Relaxed structures: amorphous SiO2/HfO2 with an oxide layer of 75% Be and 25% Tl

Each slab has the added oxide between SiO2 below and HfO2 above. Learned potentials melted, quenched and relaxed it. DFT then relaxed only its middle, for up to 12 steps.

A slab (Be6Hf24O103Si24Tl2), relaxed in r2SCAN:
159
Lattice="10.5 0 0 0 10.5 0 0 0 28" pbc="T T F"
O 8.869 8.301 5.472
O 10.175 5.834 5.593
O 0.759 0.532 5.729
O 6.502 7.397 5.719
O 6.655 10.052 5.722
O 0.396 3.266 5.775
O 6.299 2.237 5.858
O 8.28 4 5.873
O 0.887 8.255 6.034
Si 7.415 8.677 6.116
Si 10.03 7.358 6.16
Si 9.808 4.388 6.268
O 5.803 4.938 6.271
Si 6.811 3.659 6.465
Si 0.844 1.93 6.58
Si 6.358 0.833 6.703
Si 0.954 9.727 6.715
Si 6.037 6.415 6.914
O 2.39 1.992 7.143
O 4.859 0.7 7.419
O 2.43 9.941 7.383
O 7.738 0.859 7.602
O 4.779 7.23 7.556
O 9.678 7.114 7.723
O 10.159 9.803 7.737
O 10.222 1.77 7.78
O 7.6 8.695 7.759
Si 3.263 0.778 7.854
O 9.866 4.404 7.882
O 6.827 3.411 8.062
O 7.197 6.24 8.073
Si 9.21 0.554 8.249
Si 8.287 7.394 8.491
O 2.878 5.903 8.624
O 4.265 3.652 8.88
Si 3.914 7.117 8.899
Si 5.803 3.251 9.304
O 1.6 3.803 9.278
O 3.134 0.685 9.449
Si 0.036 4.227 9.351
O 3.2 8.475 9.412
Si 3.021 4.523 9.478
O 8.961 0.342 9.839
O 5.722 1.765 9.9
O 4.893 6.686 10.135
O 8.547 7.502 10.06
O 10.39 5.632 10.168
O 9.889 3.093 10.33
Si 3.41 9.81 10.303
O 6.517 4.148 10.428
O 4.953 9.927 10.779
O 3.334 4.873 11.046
Si 9.386 6.522 11.055
Si 5.482 0.895 11.253
Si 8.48 0.258 11.36
O 2.412 9.887 11.544
Si 4.361 6.058 11.551
O 7.003 0.694 11.804
Si 10.33 2.629 11.837
O 8.286 5.574 11.797
O 1.164 1.72 11.853
Si 6.906 4.663 11.882
O 8.673 9.357 12.09
O 10.196 7.343 12.192
O 9.213 1.444 12.254
O 4.654 1.521 12.441
O 5.633 5.485 12.387
O 3.71 7.125 12.53
Si 1.663 0.345 12.613
O 10.145 3.801 12.894
O 7.47 3.611 12.958
Si 9.854 8.712 13.016
O 0.444 9.88 13.082
Be 8.877 4.644 13.343
O 2.431 0.749 13.931
Hf 7.901 1.785 13.988
Tl 1.609 5.277 14.41
O 8.692 5.735 14.415
Hf 4.253 7.67 14.381
O 4.767 9.547 14.426
Hf 4.317 1.102 14.463
O 9.425 8.493 14.565
O 6.434 0.73 14.665
O 6.736 8.036 14.666
Be 8.19 7.271 14.896
O 2.404 8.098 14.905
O 4.504 3.003 14.966
Be 6.319 9.557 15.038
O 9.056 0.656 15.239
O 8.546 3.079 15.303
O 5.279 6.093 15.296
Be 9.878 9.868 15.426
Hf 4.83 4.374 16.292
O 0.222 4.75 16.327
Be 8.872 1.899 16.351
Hf 8.687 4.904 16.356
O 3.59 0.503 16.452
O 8.113 6.834 16.517
O 0.512 9.96 16.503
O 3.096 5.197 16.649
Hf 2.486 9.172 16.575
Hf 6.172 7.313 16.743
O 6.746 9.345 16.74
O 4.245 8.053 16.765
O 6.83 4.248 16.855
O 7.483 1.755 17.291
O 10.035 2.203 17.334
Be 6.544 2.929 17.555
O 5.012 2.837 17.849
O 1.913 7.788 17.868
Hf 0.549 3.923 18.053
O 5.322 6.03 18.096
Hf 7.189 0.082 18.182
Hf 0.409 0.672 18.204
Hf 3.317 6.453 18.184
Hf 3.696 1.347 18.286
O 1.878 2.287 18.28
Tl 10.005 7.543 18.324
O 9.242 4.696 18.503
O 2.191 10.285 18.665
O 9.114 10.279 18.739
O 5.32 0.019 18.796
O 1.963 5.086 18.865
O 0.249 1.087 20.384
O 3.752 1.082 20.383
O 7.257 1.085 20.387
O 0.253 6.337 20.396
O 3.755 6.332 20.393
O 7.26 6.335 20.392
O 0.256 3.81 20.592
O 3.752 3.806 20.581
O 7.257 3.808 20.587
O 0.257 9.057 20.584
O 3.758 9.055 20.578
O 7.261 9.057 20.581
Hf 2.005 4.924 20.879
Hf 5.505 4.923 20.873
Hf 9.007 4.926 20.88
Hf 2.007 10.172 20.863
Hf 5.509 10.173 20.867
Hf 9.008 10.176 20.87
Hf 0.254 2.334 21.974
Hf 3.753 2.334 21.969
Hf 7.255 2.337 21.974
Hf 0.257 7.59 21.979
Hf 3.758 7.588 21.973
Hf 7.259 7.589 21.974
O 2.003 1.041 22.335
O 5.504 1.042 22.34
O 9.005 1.044 22.344
O 2.007 6.295 22.35
O 5.51 6.293 22.344
O 2.006 3.483 22.406
O 5.501 3.483 22.396
O 9.004 3.485 22.406
O 9.006 6.296 22.354
O 2.01 8.738 22.397
O 5.508 8.735 22.395
O 9.008 8.74 22.401

A slab (Be6Hf24O103Si24Tl2), relaxed in r2SCAN:
159
Lattice="10.5 0 0 0 10.5 0 0 0 28" pbc="T T F"
O 4.819 0.511 5.317
O 2.461 5.691 5.481
O 5.513 8.206 5.469
O 2.208 0.648 5.645
O 7.657 6.452 5.622
O 1.726 8.403 5.584
O 7.354 10.024 5.585
O 10.147 10.12 5.557
O 3.628 3.132 5.671
O 5.112 5.533 5.658
O 10.402 6.494 5.851
Si 5.764 9.775 5.912
Si 3.611 1.467 5.994
Si 3.704 4.766 6.083
Si 6.106 6.777 6.061
Si 1.471 6.856 6.118
Si 1.202 9.896 6.064
Si 8.765 9.824 6.402
Si 8.962 6.721 6.593
O 8.879 8.307 6.998
O 5.441 9.821 7.519
O 8.666 0.412 7.591
O 3.866 1.414 7.594
O 8.414 3.063 7.739
O 3.632 4.993 7.704
O 1.766 6.825 7.727
O 6.324 6.992 7.666
O 1.096 9.805 7.668
O 8.94 5.704 7.872
Si 5.03 0.634 8.411
Si 7.987 1.631 8.388
O 6.371 1.542 8.461
Si 3.048 6.274 8.549
Si 8.961 4.293 8.669
O 4.09 7.516 8.747
O 0.04 3.918 9.03
Si 5.645 7.248 9.067
O 0.555 1.375 9.166
Si 0.969 10.311 9.182
O 10.403 9.206 9.737
O 2.506 3.036 9.839
O 5.701 5.848 9.828
O 4.665 0.193 9.881
O 8.447 1.479 9.948
Si 0.89 2.807 9.864
O 7.867 4.337 9.914
O 6.353 8.457 9.864
O 2.603 5.885 10.067
O 2.187 10.247 10.244
O 5.249 3.388 10.486
Si 6.387 4.62 10.622
Si 3.549 0.127 11.04
Si 3.704 3.09 10.978
Si 9.931 8.955 11.241
O 8.523 8.167 11.279
Si 7.009 8.754 11.31
Si 8.363 0.916 11.441
O 0.36 2.834 11.395
O 7.123 10.371 11.609
O 3.573 1.622 11.71
Si 2.805 5.771 11.695
O 9.705 0.014 11.81
O 3.296 4.244 12.021
O 6.527 5.125 12.125
O 4.047 6.712 12.203
O 3.841 9.531 12.156
Be 4.477 8.177 12.268
O 6.073 8.015 12.398
O 0.427 8.462 12.38
O 8.514 2.138 12.49
O 1.42 5.996 12.47
Be 5.827 6.345 12.744
Si 10.016 2.796 12.776
O 9.803 4.228 13.444
O 0.309 1.706 13.744
Hf -0.001 6.069 13.849
Hf 0.297 9.961 13.817
O 5.818 6.341 14.339
O 8.692 6.98 14.423
O 9.103 9.707 14.46
Tl 5.609 0.128 14.859
Be 1.267 1.773 14.968
O 0.548 8.066 14.994
Tl 7.105 3.33 15.123
O 4.328 4.168 15.134
O 3.257 6.698 15.106
Be 9.37 8.281 15.127
Si 4.545 5.762 15.233
O 1.437 0.282 15.399
O 0.869 5.413 15.469
O 1.974 2.931 15.629
Be 3.551 2.935 15.582
Hf 7.179 7.003 15.92
O 4.102 1.716 16.345
Hf 1.742 7.008 16.43
O 7.947 5.344 16.604
O 8.716 8.24 16.559
O 5.355 6.026 16.657
O 7.467 1.151 16.874
O 6.207 8.81 16.905
O 3.106 8.612 17.013
Hf 1.324 4.04 17.227
Hf 1.591 10.066 17.302
O 10.078 3.119 17.467
O 2.798 5.609 17.567
Be 6.799 10.394 17.646
O 0.732 8.311 17.801
O 0.284 5.68 17.899
O 10.307 0.177 17.989
Hf 8.827 1.653 18.195
Hf 4.232 1.822 18.326
Hf 8.95 5.091 18.283
Hf 4.659 8.782 18.26
O 5.423 0.166 18.437
O 5.307 3.449 18.419
Hf 4.562 5.262 18.409
Hf 9.306 8.705 18.361
O 2.53 3.193 18.661
O 2.758 0.133 18.761
O 8.236 6.952 18.846
O 7.93 10.217 18.827
O 7.98 3.393 18.894
O 5.14 7.036 19.01
O 3.877 1.667 20.452
O 9.13 1.668 20.47
O 3.873 5.166 20.451
O 9.125 5.171 20.469
O 3.879 8.681 20.453
O 9.134 8.677 20.47
O 1.348 1.668 20.656
O 6.604 1.67 20.662
O 1.345 5.167 20.653
O 6.599 5.172 20.656
O 1.351 8.669 20.658
O 6.605 8.673 20.661
Hf 2.461 3.418 20.936
Hf 2.46 6.918 20.934
Hf 2.465 10.42 20.938
Hf 7.715 3.42 20.952
Hf 7.714 6.921 20.953
Hf 7.719 10.421 20.955
Hf 5.124 1.669 22.043
Hf 5.123 5.169 22.04
Hf 5.127 8.673 22.041
Hf 10.382 1.665 22.053
Hf 10.379 5.166 22.052
Hf 10.384 8.668 22.053
O 3.83 3.421 22.409
O 9.084 3.419 22.426
O 3.831 6.922 22.403
O 9.085 6.92 22.426
O 3.834 10.424 22.413
O 9.088 10.42 22.431
O 1.027 3.417 22.47
O 6.27 3.422 22.47
O 1.027 6.914 22.468
O 6.269 6.92 22.471
O 1.031 10.417 22.473
O 6.274 10.42 22.475

A slab (Be6Hf24O103Si24Tl2), relaxed in r2SCAN:
159
Lattice="10.5 0 0 0 10.5 0 0 0 28" pbc="T T F"
O 3.032 5.545 5.244
O 3.666 2.724 5.32
O 1.016 7.548 5.278
O 8.821 7.913 5.545
O 10.329 9.98 5.469
O 4.324 0.111 5.705
O 6.169 8.656 5.669
O 1.853 0.997 5.852
O 6.963 6.157 5.909
Si 2.386 6.914 5.926
O 3.54 8.05 5.906
Si 10.304 8.427 5.947
O 9.912 2.078 5.965
Si 3.625 4.202 6.01
Si 3.38 1.358 6.172
Si 7.364 7.682 6.212
Si 4.714 9.126 6.25
Si 0.332 0.782 6.287
O 7.902 3.769 6.397
O 5.187 4.408 6.377
O 10.488 4.592 6.689
Si 9.413 3.357 6.832
Si 6.7 4.818 6.754
O 2.556 3.998 7.233
O 1.871 6.428 7.409
Si 1.29 4.928 7.645
O 10.494 8.426 7.577
O 3.558 1.579 7.779
O 7.48 7.823 7.812
O 0.295 0.471 7.891
O 4.841 9.188 7.851
O 9.469 2.91 8.393
O 6.757 5.049 8.366
Si 10.331 9.633 8.666
O 4.723 3.605 8.993
O 0.584 5.332 9.082
O 8.778 9.674 9.144
Si 4.277 2.024 9.152
Si 7.935 8.293 9.266
Si 5.143 9.661 9.346
O 5.347 0.775 9.44
Si 5.967 4.46 9.646
O 8.835 7.1 9.909
O 0.731 9.159 9.907
Si 9.741 3.062 9.989
O 6.498 8.842 10.062
O 0.862 2.996 10.24
Si 10.026 5.926 10.199
O 3.856 9.104 10.154
O 3.23 1.896 10.363
O 9.149 4.562 10.43
O 5.542 5.855 10.43
O 6.688 3.494 10.633
Si 1.821 2.044 11.111
O 8.937 2.219 11.062
O 1.067 0.676 11.374
Be 7.965 3.401 11.474
Si 0.76 9.604 11.471
O 0.253 6.34 11.555
Si 3.618 8.712 11.708
Si 5.31 6.316 11.944
Be 6.384 9.042 11.916
O 3.883 7.11 11.984
O 2.099 8.945 12.161
O 9.899 9.324 12.24
O 4.873 9.483 12.41
O 7.258 10.155 12.521
O 2.162 2.614 12.598
O 6.388 7.43 12.575
O 7.796 4.132 12.898
O 5.234 5.049 12.945
Be 8.747 10.055 12.913
O 5.776 2.398 13.035
Tl 1.951 5.443 13.101
Tl 9.111 6.486 13.349
Si 6.31 3.856 13.419
Hf 5.673 0.583 13.722
O 3.713 0.83 14.016
Si 2.41 1.755 13.985
Be 6.181 7.764 14.15
O 1.11 0.792 14.263
O 9.024 10.364 14.473
O 6.595 9.092 14.806
O 2.526 2.946 15.066
O 6.123 4.082 15.059
Si 10.313 0.587 15.192
O 5.623 6.856 15.289
O 6.654 1.128 15.4
Be 7.61 10.31 15.352
Be 5.308 5.371 15.475
O 9.781 2.022 15.682
O 0.222 10.13 16.505
O 4.443 4.769 16.681
O 8.121 6.994 16.743
O 0.77 7.242 16.788
Hf 6.295 8.285 16.779
O 4.731 9.486 16.844
O 7.974 9.651 16.816
Hf 2.759 3.38 16.95
O 0.981 4.525 16.888
Hf 6.166 3.078 16.958
O 8.077 3.994 17.023
Hf 9.678 8.194 17.195
O 4.294 2.073 17.322
Hf 9.987 3.154 17.28
O 1.416 2.052 17.632
O 6.551 1.55 18.193
O 6.087 6.819 18.227
Hf 4.637 0.258 18.274
Hf 7.98 5.623 18.326
Hf 1.026 5.97 18.348
Hf 0.907 0.319 18.371
Hf 8.017 0.308 18.495
O 9.585 1.569 18.488
Hf 4.372 5.794 18.514
O 2.808 6.914 18.541
O 6.182 4.277 18.746
O 9.66 6.886 18.744
O 2.825 4.32 18.849
O 2.742 10.102 18.774
O 9.752 4.41 18.908
O 6.315 9.547 18.884
O 9.784 9.509 18.865
O 8.007 0.25 20.525
O 0.997 0.254 20.521
O 4.504 0.256 20.516
O 0.993 5.501 20.521
O 4.502 5.501 20.517
O 7.998 5.5 20.521
O 0.997 2.977 20.709
O 4.5 2.979 20.71
O 7.997 2.972 20.71
O 1.001 8.229 20.712
O 4.505 8.231 20.701
O 8.007 8.226 20.712
Hf 2.748 4.097 21.003
Hf 6.251 4.097 21.004
Hf 9.746 4.096 21.003
Hf 2.754 9.348 20.999
Hf 6.258 9.349 20.999
Hf 9.754 9.349 21.01
Hf 0.999 1.512 22.102
Hf 4.501 1.514 22.099
Hf 7.999 1.512 22.105
Hf 0.998 6.763 22.101
Hf 4.501 6.766 22.094
Hf 8 6.761 22.103
O 2.755 0.224 22.466
O 6.252 0.225 22.468
O 9.754 0.223 22.482
O 2.748 2.665 22.53
O 6.249 2.666 22.534
O 9.748 2.664 22.53
O 2.749 5.476 22.467
O 6.251 5.475 22.473
O 9.748 5.472 22.473
O 2.754 7.915 22.524
O 6.249 7.916 22.524
O 9.751 7.914 22.537

A slab (Be6Hf24O103Si24Tl2), relaxed in r2SCAN:
159
Lattice="10.5 0 0 0 10.5 0 0 0 28" pbc="T T F"
O 9.397 2.346 5.249
O 0.727 4.237 5.282
O 8.346 4.826 5.256
O 1.41 1.772 5.718
Si 9.644 3.925 5.65
O 10.32 10.194 5.739
O 3.377 3.662 5.926
O 6.551 6.678 5.862
Si 10.37 1.303 6.035
Si 1.814 3.294 6.129
O 2.364 9.515 6.244
Si 7.235 5.285 6.372
O 6.019 4.172 6.517
O 4.699 8.564 6.468
Si 0.819 9.331 6.694
O 4.219 6.012 6.787
Si 4.443 4.417 6.91
Si 5.361 7.169 6.854
O 0.429 7.787 7.023
O 9.6 4.135 7.237
Si 3.451 9.07 7.372
O 9.992 1.498 7.616
O 1.483 3.366 7.727
O 7.773 5.666 7.882
O 2.749 7.837 8.209
O 0.869 9.965 8.194
O 4.112 3.984 8.434
Si 0.24 4.218 8.356
Si 1.226 7.245 8.371
O 5.928 7.349 8.382
O 4.053 10.207 8.375
O 0.948 5.666 8.467
Si 10.428 0.563 8.87
Si 7.138 6.515 9.11
O 9.185 10.098 9.31
O 10.386 3.661 9.798
O 0.711 7.792 9.784
O 7.981 7.757 9.773
O 5.923 0.262 9.908
O 2.509 2.765 9.973
Si 3.646 3.907 9.979
Si 4.344 10.36 9.99
O 0.469 1.243 10.246
O 6.893 5.289 10.187
Si 8.616 9.117 10.455
Si 1.02 2.745 10.557
O 7.284 2.463 10.735
O 2.826 5.135 10.722
O 3.987 8.886 10.702
O 4.966 3.664 10.875
O 3.706 0.864 11.057
Si 6.56 3.919 11.082
Si 6.726 0.94 11.15
Si 0.534 7.719 11.371
O 7.825 10.206 11.398
O 9.612 8.461 11.579
O 0.731 6.203 11.931
O 1.102 3.498 12.004
Si 1.83 4.986 12.026
O 1.609 8.689 12.117
Si 3.247 8.743 12.136
Tl 6.319 7.381 12.252
Be 4.384 0.916 12.504
O 5.916 1.075 12.511
O 6.931 4.32 12.608
O 3.679 7.326 12.789
O 3.623 9.914 13.171
Tl 9.568 0.665 13.348
O 2.678 5.042 13.397
O 3.733 1.666 13.928
Be 2.81 0.412 14.01
Si 3.371 6.362 14.075
O 7.546 7.38 14.125
O 9.807 8.627 14.439
Hf 7.176 4.125 14.575
O 1.487 0.241 14.715
O 4.75 6.119 14.839
Si 8.22 8.56 14.929
O 2.192 7.007 15.012
O 7.744 10.097 14.977
O 7.981 2.317 15.192
O 5.407 3.376 15.215
O 9.127 4.47 15.169
Si 4.518 2.031 15.305
Hf 1.068 8.756 15.254
Be 7.186 0.901 15.629
Be 9.399 2.973 15.608
O 5.523 0.885 15.873
O 7.04 5.406 16.189
O 3.342 2.046 16.5
O 0.043 2.325 16.532
O 8.09 7.96 16.512
O 2.79 9.563 16.469
O 0.327 7.425 16.721
O 0.07 9.954 16.731
O 3.439 4.694 16.753
Hf 5.154 5.788 16.844
Hf 8.962 5.903 16.793
Hf 1.598 0.743 16.916
O 0.242 4.976 17.026
Hf 1.943 6.024 17.236
O 3.726 7.189 17.204
O 7.335 1.026 17.345
Be 5.737 0.602 17.509
O 5.458 9.608 18.04
Be 8.607 0.592 18.087
O 8.613 4.27 18.062
Hf 3.564 3.258 18.22
O 5.496 4.178 18.155
Hf 3.491 8.836 18.231
Hf 7.103 2.946 18.327
Hf 0.146 3.397 18.287
Hf 7.17 8.418 18.301
Hf 0.062 8.661 18.354
O 1.809 1.977 18.608
O 5.859 6.926 18.569
O 5.293 1.73 18.667
O 1.951 4.479 18.7
O 8.935 7.049 18.706
O 8.787 9.706 18.667
O 1.758 9.898 18.659
O 9.043 1.881 18.816
O 1.807 7.297 18.804
O 0.151 3.019 20.39
O 3.657 3.015 20.387
O 7.157 3.017 20.388
O 0.15 8.271 20.402
O 3.656 8.267 20.399
O 7.158 8.269 20.401
O 0.158 0.491 20.588
O 3.659 0.488 20.585
O 7.16 0.489 20.588
O 0.159 5.744 20.595
O 3.659 5.742 20.591
O 7.161 5.742 20.593
Hf 1.909 1.604 20.871
Hf 5.41 1.603 20.871
Hf 8.908 1.607 20.873
Hf 1.909 6.856 20.885
Hf 5.411 6.855 20.884
Hf 8.909 6.86 20.888
Hf 0.159 4.268 21.977
Hf 3.659 4.266 21.974
Hf 7.16 4.266 21.976
Hf 0.158 9.523 21.983
Hf 3.659 9.522 21.98
Hf 7.159 9.521 21.982
O 1.908 2.974 22.341
O 5.409 2.973 22.343
O 8.907 2.974 22.348
O 1.91 0.169 22.402
O 5.408 0.169 22.403
O 8.909 0.171 22.405
O 1.912 5.414 22.408
O 5.409 5.413 22.406
O 8.911 5.415 22.409
O 1.906 8.227 22.355
O 5.408 8.226 22.356
O 8.906 8.227 22.363

A slab (Be6Hf24O103Si24Tl2), relaxed in r2SCAN:
159
Lattice="10.5 0 0 0 10.5 0 0 0 28" pbc="T T F"
O 9.19 0.723 5.222
O 6.332 1.3 5.201
O 3.861 0.31 5.365
O 1.359 10.039 5.448
O 3.289 8.157 5.628
O 3.444 5.372 5.781
Si 7.74 1.018 5.976
Si 2.856 9.693 6.011
Si 10.483 0.13 6.093
Si 4.929 1.329 6.055
O 4.402 2.863 6.135
Si 3.821 6.833 6.407
O 5.456 6.79 6.425
Si 3.469 4.04 6.731
O 7.414 4.981 6.694
O 1.947 3.514 6.78
O 8.003 7.577 6.79
O 7.447 10.14 6.757
O 9.841 3.925 6.928
O 0.426 1.409 6.963
O 7.867 2.301 6.962
O 9.927 9.384 6.966
Si 6.879 6.454 7.119
Si 0.567 2.962 7.355
Si 8.284 3.799 7.39
Si 8.409 9.022 7.395
O 5.157 0.792 7.589
O 3.045 9.826 7.641
O 3.082 6.84 7.886
O 3.98 4.497 8.236
O 5.314 8.679 8.409
Si 4.472 10.071 8.414
O 6.716 6.516 8.738
O 0.556 2.949 8.973
O 8.104 3.951 8.982
O 8.279 9.181 8.988
Si 3.378 5.787 9.078
Si 5.734 7.542 9.537
O 2.959 2.244 9.815
O 4.551 0.302 9.928
O 5.732 2.852 9.861
O 2.083 5.334 9.898
O 4.465 6.62 10.02
Si 1.361 2.25 10.188
Si 7.128 3.634 10.239
Si 4.452 1.912 10.381
O 0.712 0.802 10.529
Si 8.176 8.687 10.547
O 9.973 5.156 10.631
O 6.54 8.381 10.701
O 7.149 5.166 10.847
Si 1.017 4.898 11.097
O 8.742 7.299 11.176
O 9.037 9.838 11.332
O 1.161 3.29 11.406
Si 8.635 5.697 11.358
O 7.861 2.828 11.476
Si 0.124 10.213 11.602
O 1.053 8.913 11.691
O 4.462 2.252 11.989
O 1.397 5.702 12.386
Be 2.359 8.709 12.463
Be 2.848 5.895 12.732
O 3.892 4.793 12.945
O 8.567 5.039 12.875
Si 7.821 3.545 12.971
O 0.243 0.496 13.093
O 3.038 7.439 13.121
O 2.846 10.111 13.116
Si 4.645 3.414 13.205
O 6.26 3.742 13.342
Tl 5.408 0.164 13.619
Si 1.608 0.152 13.96
O 8.602 2.675 14.084
Tl 6.706 7.032 14.417
O 4.306 2.641 14.574
O 1.765 1.512 14.846
O 0.406 4.209 14.812
O 1.22 9.34 14.902
Hf 10.33 2.408 15.023
O 0.747 6.972 15.11
Hf 2.965 7.562 15.148
O 8.945 8.703 15.067
O 4.564 8.669 15.177
Be 0.065 5.565 15.367
Si 10.473 8.382 15.402
Be 3.198 1.981 15.532
O 9.616 0.815 16.327
O 3.537 6.019 16.283
O 3.643 0.639 16.416
O 9.472 5.778 16.515
O 6.555 0.168 16.678
O 6.541 5.436 16.716
O 2.996 3.059 16.827
O 6.527 2.975 16.883
O 6.605 8.201 16.854
O 10.185 3.214 17.027
O 10.415 8.577 17.049
Hf 4.83 9.486 17.037
Hf 8.231 9.51 16.957
Hf 4.788 4.141 17.061
O 2.719 8.465 17.052
Hf 8.198 4.242 17.265
Be 1.015 3.915 17.756
Be 1.371 9.139 17.792
O 1.255 5.445 18.078
O 1.331 0.199 18.179
Hf 10.086 1.427 18.24
Hf 3.076 1.484 18.232
Hf 6.542 1.474 18.291
Hf 2.999 6.719 18.268
Hf 6.502 6.766 18.287
Hf 10.021 6.76 18.297
O 8.36 0.275 18.536
O 4.689 5.495 18.531
O 4.8 0.305 18.64
O 8.36 8.062 18.631
O 4.781 2.835 18.713
O 8.291 2.799 18.748
O 8.266 5.531 18.723
O 4.763 8.032 18.665
O 1.309 2.763 18.794
O 1.275 7.931 18.881
O 3.042 1.618 20.424
O 6.545 1.618 20.423
O 10.046 1.617 20.422
O 3.043 6.867 20.427
O 6.542 6.869 20.427
O 10.046 6.868 20.427
O 3.044 4.14 20.62
O 6.544 4.14 20.618
O 10.043 4.139 20.615
O 3.047 9.392 20.616
O 6.543 9.389 20.621
O 10.044 9.389 20.618
Hf 1.293 3.022 20.908
Hf 4.794 3.023 20.908
Hf 8.294 3.022 20.907
Hf 1.295 8.272 20.911
Hf 4.793 8.271 20.913
Hf 8.294 8.272 20.912
Hf 3.046 0.356 22.005
Hf 6.545 0.355 22.006
Hf 10.045 0.356 22.004
Hf 3.043 5.606 22.009
Hf 6.544 5.606 22.007
Hf 10.044 5.605 22.006
O 1.293 1.646 22.38
O 4.795 1.64 22.375
O 8.294 1.642 22.376
O 1.291 4.454 22.434
O 4.795 4.45 22.437
O 8.294 4.452 22.435
O 1.294 6.896 22.383
O 4.791 6.891 22.383
O 8.294 6.893 22.381
O 1.295 9.706 22.433
O 4.793 9.7 22.442
O 8.295 9.702 22.438

A slab (Be6Hf24O103Si24Tl2), relaxed in r2SCAN:
159
Lattice="10.5 0 0 0 10.5 0 0 0 28" pbc="T T F"
O 3.067 4.83 5.285
O 5.625 4.54 5.405
O 4.667 7.1 5.354
O 2.52 8.545 5.481
O 5.421 1.825 5.666
O 1.335 2.779 5.695
O 0.708 10.421 5.738
Si 4.436 5.567 5.8
O 0.04 7.7 5.815
O 4.965 9.688 5.798
O 9.241 5.176 5.926
Si 4.02 8.399 6.09
O 3.071 0.876 6.187
O 7.597 3.036 6.165
Si 1.106 8.886 6.198
Si 1.522 1.25 6.301
Si 5.995 3.208 6.27
Si 2.011 4.146 6.327
Si 4.64 0.647 6.432
Si 10.241 6.297 6.593
O 1.077 5.396 6.781
Si 8.636 4.002 6.895
O 4.352 5.691 7.42
O 9.753 3.099 7.636
O 2.792 3.655 7.681
O 3.855 8.33 7.72
O 1.115 1.322 7.846
O 5.402 3.393 7.795
O 1.316 8.785 7.825
O 5.012 0.699 8.016
O 9.558 6.74 8.013
O 7.817 4.798 8.052
Si 4.153 4.334 8.279
Si 10.461 2.067 8.654
Si 2.661 8.774 8.742
Si 8.626 5.834 8.981
O 9.52 1.004 9.44
Si 4.503 0.531 9.515
O 3.167 10.106 9.496
O 0.711 2.917 9.801
O 3.999 4.776 9.835
O 7.637 6.769 9.848
O 2.287 7.648 9.866
O 9.368 4.853 10.01
O 4.032 1.99 10.069
O 5.709 0.038 10.461
O 1.359 5.082 10.472
Tl 7.028 3.514 10.702
Si 0.015 4.032 10.868
Si 2.848 4.96 10.99
Si 9.557 1.078 11.091
Si 7.262 6.985 11.435
O 8.181 0.315 11.506
O 9.559 2.644 11.522
Si 2.022 7.558 11.469
Si 3.745 2.263 11.636
O 6.796 8.52 11.645
O 0.364 0.263 11.7
Si 6.729 10.109 11.667
O 2.968 3.639 11.928
O 6.098 5.966 11.851
O 3.007 6.306 12.001
O 2.489 9.018 11.958
O 2.868 1.076 12.233
O 0.586 7.325 12.154
O 8.593 6.817 12.334
O 5.176 2.425 12.377
O 10.353 4.771 12.377
Si 1.783 10.391 12.399
Si 10.015 6.281 12.849
O 6.114 0.131 13.088
Be 5.834 5.399 13.262
Si 6.035 1.683 13.581
O 7.462 2.347 13.784
O 4.441 5.048 13.878
Be 3.172 6.053 13.928
O 1.666 10.21 14.004
O 7.029 5.129 14.112
O 10.089 6.204 14.485
O 2.102 5.024 14.71
O 3.063 7.378 14.806
O 5.094 2.008 14.876
O 10.123 3.606 14.935
Be 1.456 0.814 15.005
Hf 8.103 3.855 14.996
Be 0.494 4.963 14.953
Hf 3.641 3.639 15.108
O 1.912 2.288 15.21
Be 0.51 2.787 15.798
Hf 2.38 9.002 15.83
Tl 6.081 7.223 16.087
O 1.193 0.093 16.313
O 0.911 7.716 16.48
O 7.071 0.121 16.596
O 7.276 2.951 16.59
O 4.011 5 16.588
O 8.143 5.324 16.621
O 0.65 5.091 16.719
O 3.834 10.425 16.671
Hf 2.394 6.257 16.76
Hf 5.819 1.562 16.995
O 3.938 2.593 16.957
Hf 9.616 6.71 16.951
O 0.321 2.302 17.26
O 8.573 8.252 17.326
O 3.251 7.997 17.421
Hf 2.307 1.411 17.468
Be 9.551 1.833 18.156
Hf 7.443 4.291 18.338
O 5.953 8.43 18.348
Hf 7.587 9.695 18.267
Hf 0.521 4.124 18.535
Hf 4.171 4.128 18.5
Hf 4.273 9.407 18.489
O 5.861 2.993 18.566
O 2.28 3.08 18.719
O 9.17 3.221 18.727
O 2.366 5.626 18.71
O 5.711 0.453 18.788
O 9.095 0.547 18.772
O 5.809 5.489 18.806
O 9.585 5.824 18.777
O 2.55 0.239 18.938
O 0.591 4.487 20.517
O 4.088 4.486 20.518
O 7.588 4.487 20.517
O 0.589 9.738 20.515
O 4.088 9.736 20.516
O 7.589 9.737 20.514
O 0.591 1.764 20.71
O 4.09 1.763 20.711
O 7.589 1.763 20.709
O 0.59 7.014 20.711
O 4.09 7.012 20.713
O 7.59 7.013 20.709
Hf 2.339 0.651 21
Hf 5.839 0.65 20.999
Hf 9.34 0.651 20.998
Hf 2.339 5.9 21.002
Hf 5.839 5.899 21.002
Hf 9.34 5.9 21.001
Hf 0.59 3.235 22.1
Hf 4.09 3.235 22.101
Hf 7.59 3.235 22.1
Hf 0.59 8.487 22.1
Hf 4.091 8.486 22.101
Hf 7.59 8.486 22.098
O 2.341 2.088 22.524
O 5.84 2.09 22.524
O 9.339 2.088 22.523
O 2.337 4.53 22.477
O 5.839 4.531 22.476
O 9.339 4.529 22.473
O 2.34 7.339 22.526
O 5.841 7.341 22.524
O 9.34 7.339 22.525
O 2.337 9.781 22.474
O 5.84 9.781 22.473
O 9.338 9.78 22.471
